Relaxed structures from a DFT study of the aqueous cleavage of the Si-Ge bond of Si(GeH3)(OH)2-GeH3 (a cluster model of SiGe) by HO2⁻ (keeping its O-O bond); 3 further explicit waters

They can include metastable forms and fragments. Learned potentials proposed many of the starting structures.

The reactants' complex (2 Ge, 15 H, 7 O and 1 Si atoms, charge -1, singlet), relaxed in B3LYP-D4 in a continuum of water:
25
pbc="F F F"
O 0.895 -0.299 -0.296
Si -0.614 -0.095 -0.819
O -1.544 -1.459 -0.537
Ge -1.662 1.761 0.313
Ge -0.725 0.257 -3.195
O -0.232 -2.459 1.717
O 1.126 -2.411 1.225
O 2.887 -0.326 -2.068
O -0.133 -0.377 3.394
O 1.605 1.047 1.862
H 1.098 -1.612 0.596
H -1.272 -1.924 0.288
H -0.763 3.023 0.339
H -2.014 1.445 1.79
H -2.99 2.191 -0.362
H -0.099 1.614 -3.593
H -2.177 0.266 -3.732
H 0.039 -0.836 -3.983
H 2.478 -0.608 -2.899
H 0.495 0.206 2.89
H 2.135 -0.321 -1.41
H -0.986 0.083 3.342
H -0.245 -1.721 2.397
H 1.336 1.97 1.741
H 1.363 0.588 1.001

The products' complex (2 Ge, 15 H, 7 O and 1 Si atoms, charge -1, singlet), relaxed in B3LYP-D4 in a continuum of water:
25
pbc="F F F"
O -1.836 0.929 0.66
Si -0.219 1.171 0.857
O 0.643 -0.097 1.271
Ge 0.072 3.028 2.332
Ge -0.034 -1.325 -2.916
O 0.193 1.719 -0.721
O 1.579 2.163 -0.766
O -2.73 -1.622 0.433
O 2.714 -0.25 -0.346
O -0.219 -2.542 0.865
H -2.178 -0.001 0.569
H 1.954 -0.311 0.311
H -0.592 4.326 1.811
H -0.544 2.749 3.724
H 1.563 3.361 2.575
H -0.472 -2.154 -4.138
H 0.748 -0.09 -3.392
H -1.271 -0.887 -2.12
H 2.518 -0.916 -1.023
H -3.285 -1.864 1.19
H -1.859 -2.074 0.594
H 2.084 1.302 -0.771
H 0.877 -2.192 -2.026
H 0.158 -2.814 0.014
H 0.137 -1.609 1.016

An intermediate (2 Ge, 15 H, 7 O and 1 Si atoms, charge -1, singlet), relaxed in B3LYP-D4 in a continuum of water:
25
pbc="F F F"
O -1.218 -1.077 -0.451
Si -0.927 0.495 -0.97
O -0.831 0.722 -2.645
Ge -0.703 2.297 0.664
Ge -3.406 0.893 -1.118
O 0.883 0.412 -0.785
O 1.571 -0.546 -1.675
O 1.061 -2.627 0.01
O 2.506 0.479 1.377
O 2.222 -2.02 2.375
H -0.437 -1.626 -0.221
H 1.511 -1.383 -1.15
H -1.489 3.541 0.164
H -1.423 1.886 1.979
H 0.686 2.839 1.105
H -4.198 -0.158 -1.968
H -4.187 0.884 0.239
H -3.86 2.251 -1.752
H 0.069 0.61 -2.992
H 1.086 -3.569 -0.211
H 1.51 -2.526 0.89
H 2.205 1.215 1.931
H 1.884 0.481 0.602
H 2.376 -1.079 2.095
H 3.106 -2.394 2.508

An intermediate (2 Ge, 15 H, 7 O and 1 Si atoms, charge -1, singlet), relaxed in B3LYP-D4 in a continuum of water:
25
pbc="F F F"
O -0.562 -0.778 0.663
Si -1.279 0.698 0.716
O -2.702 0.624 -0.071
Ge -1.561 1.471 2.948
Ge 2.774 0.036 -1.46
O -0.385 1.812 -0.195
O 0.922 1.97 0.433
O 1.789 -1.316 1.781
O -0.404 -1.937 -1.86
O -2.605 -0.453 -2.519
H -0.417 -1.597 -0.936
H 2.072 -0.619 2.394
H -0.257 1.287 3.749
H -1.943 2.964 2.974
H -2.674 0.673 3.656
H 4.165 0.141 -2.236
H 3.223 -1.234 -0.58
H 2.065 -0.862 -2.586
H 1.525 1.439 -0.193
H 2.39 -1.23 1.013
H -2.714 0.247 -0.998
H 0.439 -1.602 -2.219
H -1.784 -1.001 -2.418
H -2.382 0.216 -3.184
H 0.307 -0.945 1.131

A reactant or product on its own (1 Ge, 6 H, 4 O and 1 Si atoms, singlet), relaxed in B3LYP-D4 in a continuum of water:
12
pbc="F F F"
O 2.497 -0.124 1.063
O 1.438 0.521 0.296
Si 0.017 -0.387 0.295
O 0.266 -1.892 -0.308
O -0.471 -0.733 1.821
Ge -1.442 1.01 -0.972
H 3.14 -0.338 0.362
H 0.555 -1.983 -1.229
H -0.697 -0.001 2.416
H -0.899 1.188 -2.401
H -1.573 2.391 -0.303
H -2.831 0.349 -1.039
